Trigonal Ta4Ge3P from first principles

This crystal was derived from Zr4C3P (R-3m; itself a constructed crystal) by replacing Zr by Ta, then replacing C by Ge.

Method
r2SCAN: meta-GGA DFT (our DFT code), gave the structure
PBEsol: plane-wave DFT (our DFT code), relaxed for itself
PET-MAD-S 1.6: machine-learned potential, relaxed for itself

Computing times, on virtual CPUs of a shared AMD EPYC server
Method | k-points | One run
r2SCAN (our DFT code) | 11×11×11 | 2.3 min on 1 CPU
r2SCAN (VASP) | 11×11×11 | not given
PBEsol (our DFT code) | 11×11×11 | 63 s on 1 CPU
r2SCAN+SOC (our DFT code) | 11×11×11 | 1.7 min on 4 CPUs
HSE06 (our DFT code) | 9×9×9 | 32 s on 16 CPUs
PET-MAD-S 1.6 | n/a | under 1 s on 1 CPU
One run is the wall time to compute the 8-atom cell from scratch, at fixed geometry with those k-points, plus any analysis of its bands, orbitals and charges, which differs between methods.

A machine-learned potential finds that this structure, once disturbed, distorts and gains at least 172 meV per atom. The formation energy's elemental references include orthorhombic P. The density of states is a broadened average over interpolated bands, and can be 20% or more from the value at the Fermi level itself.

Structure
The crystal is trigonal (R-3m). Its primitive cell in POSCAR format:
Ta4Ge3P
1.0
-3.6514 0 0
1.8257 -3.1622 0
1.8257 1.0541 12.0681
Ge P Ta
3 1 4
Direct
0 0 0
0.4974 0.2487 0.7461
0.5026 0.7513 0.2539
0 0.5 0.5
0.2636 0.1318 0.3954
0.7364 0.8682 0.6046
0.7465 0.3732 0.1197
0.2535 0.6268 0.8803

Stability
At 0 K, PBEsol finds no imaginary vibration at the zone centre, though PET-MAD-S 1.6 finds it unstable, with imaginary vibration in a supercell of 32 atoms (down to 85i cm⁻¹).

Properties
Property | r2SCAN | PBEsol | PET-MAD-S 1.6
Formation energy (eV/atom) | −0.111 | −0.133 | −0.094
Volume per atom (Å³) | 17.42 | 17.12 | 17.32
Bulk modulus (GPa) | n/a | n/a | 146
Density of states at E_F (states/eV per atom) | 0.35 | 0.37 | n/a
Highest phonon at Γ (cm⁻¹) | n/a | 410 | 415

It has no band gap in r2SCAN, and the states at the Fermi level are mainly Ta d. It has none in HSE06 either.